Relaxed structures from a DFT study of interstitial F at the 1/2⟨110⟩ edge dislocation in Rh (Fm-3m)

They can include metastable forms and reference structures, such as a clean host or a free molecule. Learned potentials proposed many of the starting structures, and made any amorphous part.

The defect in the dipole's cell (FRh744), relaxed in PBEsol with the first 500 atoms held:
745
Lattice="41.6992 0 0 0.0692 26.1953 2.3156 0 0 9.2623" pbc="T T T"
Rh 36.153 1.019 0.745
Rh 38.925 1.153 0.724
Rh 0.006 1.285 0.7
Rh 11.214 1.309 0.691
Rh 2.791 1.379 0.671
Rh 5.601 1.407 0.656
Rh 8.422 1.389 0.664
Rh 22.491 7.32 0.716
Rh 25.157 7.276 0.715
Rh 27.825 7.275 0.715
Rh 30.493 7.317 0.715
Rh 19.832 7.403 0.717
Rh 33.156 7.396 0.716
Rh 17.188 7.516 0.725
Rh 35.806 7.503 0.72
Rh 38.43 7.634 0.739
Rh 33.389 0.894 0.767
Rh 14.578 7.658 0.751
Rh 12.017 7.824 0.811
Rh 41.007 7.792 0.788
Rh 1.848 7.905 0.868
Rh 4.384 7.889 0.949
Rh 9.481 7.899 0.9
Rh 6.939 7.875 0.963
Rh 7.033 3.547 1.344
Rh 12.718 3.399 1.441
Rh 1.308 3.503 1.411
Rh 9.903 3.521 1.391
Rh 4.162 3.551 1.354
Rh 29.216 2.93 1.529
Rh 31.953 3.004 1.519
Rh 34.696 3.109 1.502
Rh 37.447 3.234 1.481
Rh 15.493 3.253 1.474
Rh 40.213 3.371 1.452
Rh 21.224 9.548 1.485
Rh 23.859 9.484 1.477
Rh 26.498 9.463 1.474
Rh 29.138 9.481 1.477
Rh 31.776 9.541 1.483
Rh 18.597 9.649 1.496
Rh 34.407 9.638 1.492
Rh 15.987 9.783 1.515
Rh 37.022 9.764 1.509
Rh 13.395 9.936 1.548
Rh 39.62 9.91 1.537
Rh 34.248 16.243 1.51
Rh 36.844 16.389 1.54
Rh 0.509 10.043 1.577
Rh 3.093 10.103 1.615
Rh 5.663 10.103 1.632
Rh 8.229 10.099 1.623
Rh 10.809 10.058 1.59
Rh 39.457 16.518 1.558
Rh 0.388 16.619 1.567
Rh 10.941 16.633 1.568
Rh 3.026 16.684 1.574
Rh 5.665 16.708 1.577
Rh 8.304 16.691 1.575
Rh 5.607 5.671 1.94
Rh 2.731 5.662 2.002
Rh 8.459 5.662 1.965
Rh 11.401 5.601 2.108
Rh 16.992 5.339 2.244
Rh 35.967 5.327 2.25
Rh 14.24 5.472 2.208
Rh 38.702 5.452 2.223
Rh 41.498 5.583 2.156
Rh 30.432 11.698 2.241
Rh 7.062 25.436 2.25
Rh 25.132 5.09 2.277
Rh 27.836 5.09 2.277
Rh 30.541 5.136 2.273
Rh 19.714 5.225 2.262
Rh 33.25 5.219 2.264
Rh 33.052 11.78 2.257
Rh 35.662 11.901 2.276
Rh 38.263 12.043 2.299
Rh 14.754 12.065 2.305
Rh 12.157 12.201 2.336
Rh 40.862 12.181 2.328
Rh 35.438 18.519 2.309
Rh 38.056 18.652 2.33
Rh 1.667 18.846 2.336
Rh 40.704 18.763 2.335
Rh 4.334 18.893 2.336
Rh 7.002 18.897 2.336
Rh 9.669 18.858 2.336
Rh 34.92 25 2.33
Rh 37.693 25.135 2.309
Rh 12.598 25.284 2.283
Rh 40.458 25.262 2.287
Rh 1.52 25.368 2.266
Rh 4.286 25.429 2.251
Rh 9.834 25.385 2.261
Rh 1.765 12.274 2.36
Rh 4.365 12.309 2.383
Rh 6.959 12.308 2.386
Rh 9.555 12.281 2.368
Rh 37.538 1.086 3.05
Rh 12.607 1.247 3.021
Rh 40.314 1.221 3.028
Rh 1.398 1.339 3
Rh 4.191 1.401 2.976
Rh 7.014 1.404 2.972
Rh 9.82 1.358 2.991
Rh 23.824 7.293 3.031
Rh 26.491 7.27 3.03
Rh 29.16 7.291 3.031
Rh 21.16 7.357 3.032
Rh 31.826 7.352 3.031
Rh 34.484 7.447 3.033
Rh 18.507 7.456 3.035
Rh 15.878 7.583 3.05
Rh 37.122 7.566 3.042
Rh 31.704 13.924 3.019
Rh 34.305 14.039 3.05
Rh 32.009 0.839 3.093
Rh 34.77 0.955 3.071
Rh 13.291 7.742 3.093
Rh 39.725 7.71 3.074
Rh 0.58 7.864 3.14
Rh 36.904 14.182 3.078
Rh 13.514 14.338 3.102
Rh 39.507 14.319 3.099
Rh 0.423 14.427 3.116
Rh 10.9 14.44 3.12
Rh 3.044 14.491 3.131
Rh 5.663 14.512 3.139
Rh 8.281 14.496 3.134
Rh 36.52 20.767 3.131
Rh 39.245 20.887 3.111
Rh 0.26 20.987 3.099
Rh 11.084 21.003 3.098
Rh 2.967 21.057 3.092
Rh 5.671 21.086 3.089
Rh 8.376 21.067 3.091
Rh 3.115 7.908 3.229
Rh 10.748 7.88 3.169
Rh 33.753 20.635 3.176
Rh 5.66 7.875 3.282
Rh 8.213 7.888 3.255
Rh 2.727 3.541 3.696
Rh 5.598 3.55 3.658
Rh 8.47 3.543 3.677
Rh 11.318 3.47 3.736
Rh 30.584 2.962 3.841
Rh 33.324 3.054 3.827
Rh 36.07 3.17 3.808
Rh 14.108 3.325 3.774
Rh 38.828 3.302 3.783
Rh 41.604 3.441 3.75
Rh 22.541 9.511 3.796
Rh 25.179 9.468 3.791
Rh 27.818 9.467 3.79
Rh 30.457 9.506 3.795
Rh 19.909 9.594 3.805
Rh 33.093 9.586 3.803
Rh 17.29 9.713 3.82
Rh 35.717 9.698 3.815
Rh 38.323 9.835 3.837
Rh 14.689 9.859 3.846
Rh 32.954 16.171 3.806
Rh 35.545 16.317 3.842
Rh 1.567 23.199 3.843
Rh 9.782 23.215 3.841
Rh 4.304 23.256 3.836
Rh 7.043 23.263 3.835
Rh 12.102 10.006 3.884
Rh 40.914 9.983 3.872
Rh 1.802 10.084 3.913
Rh 4.38 10.106 3.942
Rh 6.945 10.101 3.946
Rh 9.517 10.087 3.924
Rh 38.149 16.457 3.866
Rh 12.256 16.589 3.879
Rh 40.77 16.573 3.879
Rh 1.706 16.656 3.886
Rh 4.346 16.701 3.892
Rh 6.985 16.704 3.892
Rh 9.623 16.667 3.887
Rh 35.018 22.852 3.903
Rh 37.778 22.985 3.877
Rh 40.526 23.104 3.858
Rh 9.921 5.642 4.338
Rh 4.181 5.672 4.271
Rh 7.027 5.668 4.258
Rh 1.252 5.631 4.398
Rh 15.623 5.404 4.545
Rh 12.839 5.542 4.488
Rh 40.089 5.519 4.515
Rh 26.484 5.084 4.593
Rh 29.188 5.107 4.591
Rh 21.071 5.178 4.583
Rh 31.895 5.173 4.585
Rh 18.355 5.279 4.57
Rh 34.607 5.27 4.573
Rh 37.33 5.388 4.554
Rh 29.122 11.675 4.55
Rh 31.743 11.733 4.564
Rh 34.359 11.836 4.581
Rh 16.052 11.989 4.606
Rh 36.964 11.971 4.602
Rh 13.456 12.138 4.636
Rh 39.562 12.115 4.629
Rh 34.145 18.441 4.602
Rh 36.742 18.589 4.638
Rh 39.378 18.711 4.65
Rh 36.308 25.068 4.635
Rh 39.076 25.2 4.614
Rh 0.14 25.319 4.592
Rh 11.216 25.34 4.587
Rh 2.901 25.405 4.573
Rh 5.673 25.44 4.565
Rh 8.449 25.417 4.569
Rh 0.464 12.235 4.659
Rh 10.856 12.248 4.668
Rh 3.066 12.298 4.689
Rh 5.662 12.311 4.703
Rh 8.256 12.3 4.695
Rh 0.334 18.808 4.651
Rh 11.001 18.823 4.651
Rh 3 18.874 4.652
Rh 5.669 18.9 4.652
Rh 8.336 18.883 4.652
Rh 33.53 24.933 4.658
Rh 0.006 1.285 5.331
Rh 11.214 1.309 5.322
Rh 2.791 1.379 5.302
Rh 5.601 1.407 5.287
Rh 8.422 1.389 5.295
Rh 22.491 7.32 5.347
Rh 25.157 7.276 5.346
Rh 27.825 7.275 5.346
Rh 30.493 7.317 5.347
Rh 19.832 7.403 5.348
Rh 33.156 7.396 5.347
Rh 33.389 0.894 5.398
Rh 36.153 1.019 5.376
Rh 38.925 1.153 5.355
Rh 17.188 7.516 5.356
Rh 35.806 7.503 5.351
Rh 38.43 7.634 5.37
Rh 14.578 7.658 5.382
Rh 12.017 7.824 5.443
Rh 41.007 7.792 5.419
Rh 33.005 13.975 5.351
Rh 35.604 14.11 5.38
Rh 38.204 14.253 5.405
Rh 12.208 14.394 5.427
Rh 40.813 14.378 5.423
Rh 1.733 14.465 5.44
Rh 9.59 14.474 5.443
Rh 37.885 20.829 5.435
Rh 40.603 20.94 5.42
Rh 1.614 21.026 5.41
Rh 9.729 21.04 5.409
Rh 4.32 21.077 5.406
Rh 7.023 21.083 5.405
Rh 1.848 7.905 5.5
Rh 9.481 7.899 5.531
Rh 4.354 14.506 5.452
Rh 6.972 14.509 5.454
Rh 35.145 20.702 5.464
Rh 4.384 7.889 5.58
Rh 6.939 7.875 5.594
Rh 1.308 3.503 6.042
Rh 7.033 3.547 5.975
Rh 9.903 3.521 6.022
Rh 4.162 3.551 5.985
Rh 34.696 3.109 6.133
Rh 37.447 3.234 6.112
Rh 15.493 3.252 6.105
Rh 12.718 3.399 6.072
Rh 40.213 3.371 6.083
Rh 21.224 9.548 6.116
Rh 23.859 9.484 6.108
Rh 26.498 9.463 6.105
Rh 29.138 9.481 6.108
Rh 31.776 9.541 6.114
Rh 18.597 9.649 6.127
Rh 34.407 9.638 6.123
Rh 15.987 9.783 6.147
Rh 37.022 9.764 6.14
Rh 34.248 16.243 6.141
Rh 5.673 23.266 6.15
Rh 29.216 2.93 6.161
Rh 31.953 3.004 6.15
Rh 13.395 9.936 6.179
Rh 39.62 9.91 6.169
Rh 0.509 10.043 6.208
Rh 3.093 10.103 6.246
Rh 10.809 10.058 6.221
Rh 36.844 16.389 6.171
Rh 39.457 16.518 6.189
Rh 0.388 16.619 6.198
Rh 10.941 16.633 6.199
Rh 3.026 16.684 6.205
Rh 5.665 16.708 6.208
Rh 8.304 16.691 6.206
Rh 33.633 22.782 6.235
Rh 36.4 22.92 6.205
Rh 39.153 23.047 6.183
Rh 0.198 23.155 6.166
Rh 2.935 23.233 6.154
Rh 8.413 23.245 6.153
Rh 11.152 23.174 6.163
Rh 5.663 10.103 6.263
Rh 8.229 10.099 6.254
Rh 2.731 5.662 6.633
Rh 5.607 5.671 6.571
Rh 8.459 5.662 6.597
Rh 11.401 5.601 6.739
Rh 14.24 5.472 6.839
Rh 41.498 5.583 6.787
Rh 25.132 5.09 6.908
Rh 27.836 5.09 6.908
Rh 30.541 5.136 6.904
Rh 19.714 5.225 6.893
Rh 33.25 5.219 6.895
Rh 16.992 5.339 6.875
Rh 35.967 5.327 6.881
Rh 38.702 5.452 6.854
Rh 30.432 11.698 6.872
Rh 33.052 11.78 6.888
Rh 35.662 11.901 6.907
Rh 38.263 12.043 6.93
Rh 14.754 12.065 6.936
Rh 35.438 18.519 6.94
Rh 37.693 25.135 6.94
Rh 12.598 25.284 6.914
Rh 40.458 25.262 6.919
Rh 1.52 25.368 6.897
Rh 4.286 25.429 6.883
Rh 7.062 25.436 6.881
Rh 9.834 25.385 6.892
Rh 12.157 12.201 6.967
Rh 40.862 12.181 6.959
Rh 1.765 12.274 6.991
Rh 4.365 12.309 7.014
Rh 6.959 12.308 7.017
Rh 9.555 12.281 6.999
Rh 38.056 18.652 6.961
Rh 1.667 18.846 6.967
Rh 40.704 18.763 6.967
Rh 4.334 18.893 6.967
Rh 7.002 18.897 6.967
Rh 9.669 18.858 6.967
Rh 34.92 25 6.961
Rh 1.398 1.339 7.631
Rh 4.191 1.401 7.607
Rh 7.014 1.404 7.603
Rh 9.82 1.358 7.622
Rh 31.704 13.924 7.65
Rh 32.009 0.839 7.724
Rh 34.77 0.955 7.702
Rh 37.538 1.086 7.681
Rh 12.607 1.247 7.652
Rh 40.314 1.221 7.659
Rh 23.824 7.293 7.662
Rh 26.491 7.27 7.661
Rh 29.16 7.291 7.662
Rh 21.16 7.357 7.663
Rh 31.826 7.352 7.662
Rh 34.484 7.447 7.663
Rh 18.507 7.456 7.666
Rh 15.878 7.583 7.681
Rh 37.122 7.566 7.673
Rh 13.291 7.742 7.723
Rh 39.725 7.71 7.705
Rh 34.305 14.039 7.682
Rh 36.904 14.182 7.709
Rh 13.514 14.338 7.733
Rh 39.507 14.319 7.73
Rh 0.423 14.427 7.747
Rh 39.245 20.887 7.742
Rh 0.26 20.987 7.73
Rh 11.084 21.003 7.729
Rh 2.967 21.057 7.723
Rh 5.671 21.086 7.721
Rh 8.376 21.067 7.722
Rh 0.58 7.864 7.771
Rh 10.748 7.88 7.8
Rh 10.9 14.44 7.751
Rh 3.044 14.491 7.762
Rh 5.663 14.512 7.77
Rh 8.281 14.496 7.765
Rh 33.753 20.635 7.808
Rh 36.52 20.767 7.763
Rh 3.115 7.909 7.86
Rh 5.66 7.875 7.913
Rh 8.213 7.888 7.885
Rh 2.727 3.541 8.327
Rh 5.598 3.55 8.288
Rh 8.47 3.543 8.308
Rh 36.07 3.17 8.439
Rh 14.108 3.325 8.405
Rh 38.828 3.302 8.414
Rh 41.604 3.441 8.381
Rh 11.318 3.469 8.366
Rh 22.541 9.511 8.427
Rh 25.179 9.468 8.421
Rh 27.818 9.467 8.421
Rh 30.457 9.506 8.426
Rh 19.909 9.594 8.436
Rh 33.093 9.586 8.434
Rh 35.717 9.698 8.446
Rh 32.954 16.171 8.437
Rh 30.584 2.962 8.472
Rh 33.324 3.054 8.457
Rh 17.29 9.713 8.451
Rh 38.323 9.835 8.468
Rh 14.689 9.859 8.477
Rh 12.102 10.006 8.515
Rh 40.914 9.983 8.503
Rh 1.802 10.084 8.544
Rh 35.545 16.317 8.473
Rh 38.149 16.457 8.497
Rh 12.256 16.589 8.51
Rh 40.77 16.573 8.51
Rh 1.706 16.656 8.517
Rh 4.346 16.701 8.523
Rh 6.985 16.704 8.523
Rh 9.623 16.667 8.518
Rh 35.018 22.852 8.534
Rh 37.778 22.985 8.508
Rh 40.526 23.104 8.489
Rh 1.567 23.199 8.474
Rh 9.782 23.215 8.472
Rh 4.304 23.256 8.467
Rh 7.043 23.263 8.466
Rh 4.38 10.106 8.573
Rh 6.945 10.101 8.577
Rh 9.517 10.087 8.555
Rh 4.181 5.672 8.902
Rh 7.027 5.668 8.889
Rh 1.251 5.631 9.029
Rh 9.921 5.642 8.969
Rh 12.839 5.542 9.119
Rh 40.089 5.519 9.145
Rh 26.484 5.084 9.224
Rh 29.188 5.107 9.222
Rh 21.071 5.178 9.214
Rh 31.895 5.173 9.216
Rh 18.355 5.279 9.201
Rh 34.607 5.27 9.204
Rh 15.623 5.404 9.176
Rh 37.33 5.388 9.185
Rh 29.122 11.675 9.181
Rh 31.743 11.733 9.195
Rh 34.359 11.836 9.212
Rh 16.052 11.989 9.237
Rh 36.964 11.971 9.233
Rh 34.145 18.441 9.233
Rh 39.076 25.2 9.245
Rh 0.14 25.319 9.223
Rh 11.216 25.34 9.218
Rh 2.901 25.405 9.204
Rh 5.673 25.44 9.196
Rh 8.449 25.417 9.2
Rh 13.456 12.138 9.266
Rh 39.562 12.115 9.259
Rh 0.464 12.235 9.29
Rh 10.856 12.248 9.299
Rh 3.066 12.298 9.32
Rh 5.662 12.311 9.334
Rh 8.256 12.3 9.326
Rh 36.742 18.589 9.269
Rh 39.378 18.711 9.28
Rh 0.334 18.808 9.282
Rh 11.001 18.823 9.282
Rh 3 18.874 9.282
Rh 5.669 18.9 9.283
Rh 8.336 18.883 9.282
Rh 33.53 24.933 9.288
Rh 36.308 25.068 9.266
Rh 33.005 13.975 9.982
Rh 35.604 14.11 10.011
Rh 38.204 14.253 10.035
Rh 1.614 21.026 10.041
Rh 9.729 21.04 10.04
Rh 4.32 21.078 10.036
Rh 7.023 21.083 10.036
Rh 12.208 14.394 10.057
Rh 40.813 14.378 10.054
Rh 1.733 14.465 10.071
Rh 4.354 14.506 10.083
Rh 6.972 14.509 10.085
Rh 9.59 14.474 10.074
Rh 35.145 20.702 10.095
Rh 37.885 20.829 10.066
Rh 40.603 20.94 10.051
Rh 36.4 22.92 10.836
Rh 39.153 23.047 10.813
Rh 0.198 23.155 10.796
Rh 2.935 23.233 10.785
Rh 8.413 23.245 10.784
Rh 11.152 23.174 10.794
Rh 5.673 23.266 10.781
Rh 33.633 22.782 10.866
Rh 19.551 0.901 0.749
Rh 16.776 1.041 0.732
Rh 13.996 1.181 0.716
Rh 25.082 0.723 0.791
Rh 27.869 0.743 0.8
Rh 22.316 0.78 0.774
Rh 30.636 0.8 0.789
Rh 23.952 16.06 1.444
Rh 26.515 16.054 1.436
Rh 29.083 16.055 1.446
Rh 23.741 2.923 1.524
Rh 26.476 2.901 1.529
Rh 21.002 3.003 1.509
Rh 18.254 3.12 1.492
Rh 21.366 16.124 1.479
Rh 31.664 16.113 1.475
Rh 18.775 16.26 1.509
Rh 16.18 16.406 1.537
Rh 13.568 16.533 1.556
Rh 25.25 18.287 2.13
Rh 27.802 18.264 2.135
Rh 22.575 11.701 2.246
Rh 25.195 11.657 2.235
Rh 27.813 11.656 2.232
Rh 22.728 18.248 2.21
Rh 30.334 18.255 2.194
Rh 22.427 5.135 2.271
Rh 19.957 11.791 2.26
Rh 17.35 11.913 2.279
Rh 20.169 18.393 2.25
Rh 32.868 18.36 2.262
Rh 17.579 18.536 2.294
Rh 14.963 18.667 2.317
Rh 12.323 18.776 2.33
Rh 20.926 24.869 2.326
Rh 18.131 25.024 2.309
Rh 15.356 25.164 2.296
Rh 23.725 24.756 2.364
Rh 26.572 24.768 2.396
Rh 29.375 24.798 2.387
Rh 32.15 24.878 2.357
Rh 21.726 20.505 2.828
Rh 15.386 1.112 3.041
Rh 26.509 13.85 2.989
Rh 21.311 13.928 3.026
Rh 23.913 13.865 2.999
Rh 29.104 13.862 2.997
Rh 23.697 0.742 3.098
Rh 26.471 0.723 3.109
Rh 20.936 0.835 3.074
Rh 29.254 0.767 3.112
Rh 18.164 0.971 3.057
Rh 18.712 14.057 3.053
Rh 16.116 14.198 3.077
Rh 19.107 20.651 3.079
Rh 16.439 20.788 3.096
Rh 13.762 20.907 3.095
Rh 30.901 20.532 3.303
Rh 28.052 20.494 3.432
Rh 25.233 20.493 3.46
Rh 25.109 2.905 3.843
Rh 27.846 2.911 3.845
Rh 22.372 2.958 3.832
Rh 19.631 3.058 3.817
Rh 16.876 3.186 3.799
Rh 25.237 16.044 3.752
Rh 22.663 16.067 3.775
Rh 27.799 16.051 3.753
Rh 30.373 16.074 3.774
Rh 20.067 16.181 3.808
Rh 17.477 16.332 3.841
Rh 14.877 16.473 3.863
Rh 20.802 22.729 3.909
Rh 32.25 22.719 3.94
Rh 17.997 22.886 3.873
Rh 15.248 23.015 3.861
Rh 12.514 23.128 3.852
Rh 23.721 22.613 3.97
Rh 26.615 22.625 4.029
Rh 29.45 22.641 3.999
Rh 26.533 18.286 4.436
Rh 26.504 11.652 4.548
Rh 21.428 18.231 4.54
Rh 24.006 18.225 4.489
Rh 29.069 18.246 4.477
Rh 31.599 18.293 4.545
Rh 23.779 5.106 4.589
Rh 21.265 11.738 4.569
Rh 23.884 11.674 4.555
Rh 18.652 11.85 4.585
Rh 18.871 18.461 4.592
Rh 16.273 18.603 4.627
Rh 13.645 18.727 4.641
Rh 19.521 24.95 4.634
Rh 16.74 25.097 4.618
Rh 13.974 25.229 4.605
Rh 22.327 24.783 4.664
Rh 25.148 24.754 4.702
Rh 27.982 24.78 4.71
Rh 30.765 24.831 4.689
F 22.371 20.328 4.821
Rh 13.996 1.181 5.347
Rh 25.213 13.849 5.308
Rh 27.807 13.85 5.306
Rh 22.613 13.886 5.329
Rh 30.405 13.885 5.323
Rh 25.084 0.726 5.424
Rh 27.873 0.749 5.432
Rh 22.318 0.784 5.399
Rh 30.637 0.801 5.42
Rh 19.557 0.895 5.379
Rh 16.775 1.043 5.365
Rh 20.01 13.984 5.355
Rh 17.415 14.131 5.383
Rh 14.817 14.271 5.405
Rh 20.343 20.573 5.431
Rh 17.78 20.721 5.397
Rh 15.101 20.849 5.409
Rh 12.412 20.959 5.412
Rh 32.36 20.574 5.538
Rh 29.472 20.503 5.691
Rh 26.663 20.499 5.776
Rh 24.049 20.445 5.918
Rh 21.002 3.003 6.14
Rh 18.256 3.12 6.123
Rh 23.948 16.049 6.084
Rh 26.518 16.048 6.066
Rh 21.363 16.114 6.117
Rh 29.085 16.053 6.077
Rh 31.664 16.113 6.106
Rh 18.776 16.262 6.145
Rh 23.74 2.925 6.154
Rh 26.477 2.903 6.16
Rh 16.18 16.406 6.17
Rh 13.568 16.533 6.187
Rh 19.38 22.82 6.209
Rh 16.617 22.95 6.182
Rh 13.881 23.072 6.172
Rh 22.281 22.637 6.289
Rh 28.043 22.636 6.336
Rh 25.221 22.659 6.349
Rh 30.861 22.667 6.283
Rh 22.718 18.248 6.828
Rh 25.268 18.251 6.785
Rh 27.808 18.26 6.766
Rh 30.335 18.254 6.826
Rh 22.426 5.134 6.902
Rh 22.574 11.7 6.878
Rh 25.194 11.658 6.866
Rh 27.813 11.658 6.864
Rh 19.958 11.791 6.893
Rh 17.352 11.918 6.91
Rh 20.181 18.385 6.892
Rh 32.869 18.36 6.893
Rh 17.587 18.536 6.932
Rh 14.964 18.667 6.95
Rh 18.127 25.026 6.943
Rh 15.358 25.164 6.928
Rh 12.325 18.777 6.962
Rh 23.744 24.764 7.004
Rh 26.588 24.78 7.036
Rh 29.378 24.8 7.019
Rh 20.935 24.857 6.956
Rh 32.152 24.878 6.989
Rh 26.509 13.85 7.621
Rh 23.914 13.862 7.633
Rh 29.104 13.862 7.629
Rh 23.7 0.741 7.732
Rh 26.48 0.73 7.746
Rh 20.937 0.834 7.705
Rh 29.256 0.768 7.744
Rh 18.166 0.969 7.686
Rh 15.387 1.111 7.672
Rh 21.312 13.933 7.657
Rh 18.713 14.058 7.686
Rh 16.116 14.199 7.709
Rh 19.15 20.652 7.712
Rh 16.458 20.789 7.72
Rh 13.775 20.907 7.727
Rh 30.905 20.531 7.932
Rh 22.23 20.523 8.009
Rh 25.282 20.486 8.128
Rh 28.041 20.492 8.063
Rh 19.631 3.058 8.447
Rh 16.877 3.185 8.429
Rh 22.658 16.076 8.414
Rh 25.23 16.055 8.391
Rh 27.798 16.05 8.384
Rh 30.372 16.073 8.406
Rh 20.071 16.184 8.443
Rh 25.107 2.904 8.473
Rh 27.846 2.912 8.477
Rh 22.372 2.956 8.464
Rh 17.48 16.335 8.474
Rh 14.877 16.473 8.494
Rh 20.796 22.699 8.508
Rh 18.004 22.883 8.51
Rh 15.252 23.014 8.493
Rh 12.515 23.126 8.482
Rh 23.727 22.596 8.624
Rh 29.45 22.639 8.63
Rh 32.251 22.718 8.572
Rh 26.627 22.638 8.673
Rh 29.07 18.247 9.108
Rh 23.974 18.292 9.097
Rh 26.532 18.268 9.08
Rh 23.78 5.105 9.221
Rh 21.265 11.74 9.201
Rh 23.884 11.673 9.187
Rh 26.504 11.653 9.179
Rh 18.653 11.85 9.216
Rh 21.446 18.297 9.179
Rh 31.598 18.292 9.176
Rh 18.882 18.464 9.221
Rh 13.974 25.228 9.235
Rh 16.276 18.604 9.255
Rh 13.648 18.727 9.272
Rh 22.329 24.805 9.283
Rh 25.154 24.759 9.336
Rh 27.986 24.783 9.346
Rh 30.765 24.83 9.321
Rh 19.534 24.941 9.263
Rh 16.741 25.096 9.251
Rh 25.214 13.848 9.939
Rh 27.806 13.851 9.938
Rh 22.613 13.895 9.958
Rh 30.405 13.885 9.954
Rh 20.012 13.989 9.989
Rh 17.414 14.125 10.012
Rh 14.816 14.27 10.036
Rh 20.449 20.555 9.979
Rh 17.796 20.725 10.032
Rh 15.12 20.85 10.045
Rh 12.422 20.958 10.042
Rh 32.351 20.574 10.172
Rh 29.454 20.502 10.322
Rh 23.786 20.509 10.417
Rh 26.621 20.488 10.414
Rh 22.248 22.665 10.849
Rh 19.397 22.811 10.831
Rh 16.623 22.951 10.814
Rh 13.882 23.071 10.802
Rh 30.855 22.665 10.914
Rh 25.184 22.617 10.98
Rh 28.03 22.627 10.97
